Monoclinic VBiO5 from first principles

VBiO5 was built from VSbO5 (C2/c; itself a constructed crystal) by replacing Sb by Bi.

How was it computed?
The geometry is from HSE06 (our DFT code, 420 eV cutoff) under symmetry constraints. Values from r2SCAN (our DFT code) and LDA+U (VASP; U = 3.1 eV on V d) follow a separate relaxation.

Computing times, on virtual CPUs of a shared AMD EPYC server
Method | k-points | One run
HSE06 (our DFT code) | 5×5×4 | 51 s on 4 CPUs
r2SCAN (our DFT code) | 5×5×4 | 65 s on 1 CPU
LDA+U (VASP) | 5×5×4 | not given
rSCAN (VASP) | 5×5×4 | not given
HISS (our DFT code) | 3×3×2 | 52 s on 1 CPU
One run is the wall time to compute the 14-atom cell from scratch, at fixed geometry with those k-points, plus any analysis of its bands, orbitals and charges, which differs between methods. Semilocal runs correct the energies, forces and stresses of HISS (our DFT code) for a coarse k-mesh, and a single run's time leaves them out.

Spin-orbit coupling is left out of the properties listed below, though the crystal holds Bi.

Where are the atoms?
The crystal is monoclinic (C2/c). Its primitive cell in extended XYZ format, in Å:
14
Lattice="3.671 -4.4203 -0.0368 3.671 4.4203 -0.0368 -3.0907 0 6.814" pbc="T T T"
O 1.353 3.641 5.074
O 2.898 -3.641 1.667
O 2.324 -2.474 4.156
O 1.927 2.474 2.585
O 0.382 -2.474 5.992
O 3.87 2.474 0.749
O 2.316 -0.477 6.091
O 1.935 0.477 0.649
O 0.39 -0.477 4.056
O 3.861 0.477 2.684
V 1.353 -1.444 5.074
V 2.898 1.444 1.667
Bi -1.545 0 3.407
Bi 0 0 0

What does the calculation predict?
Method | Band gap (eV) | Formation energy (eV/atom) | Volume per atom (Å³) | Harmonic-mean electron mass (m_e)
HSE06 | 2.34 | −1.476 | 15.72 | n/a
r2SCAN | 1.31 | −1.615 | 15.70 | 1.175
LDA+U | 1.07 | n/a | 15.32 | n/a

The hybrid HISS in our DFT code disagrees on the band gap, giving 3.18 eV. Local-orbital LDA+U in the program GPAW disagrees on the harmonic-mean electron mass, giving 1.573 m_e. LMBJ in the program VASP has no result, as it failed a test of convergence.

What is known of its stability?
At 0 K, HSE06 finds no imaginary vibration at the zone centre, though PBEsol in our DFT code finds almost no stiffness against one strain.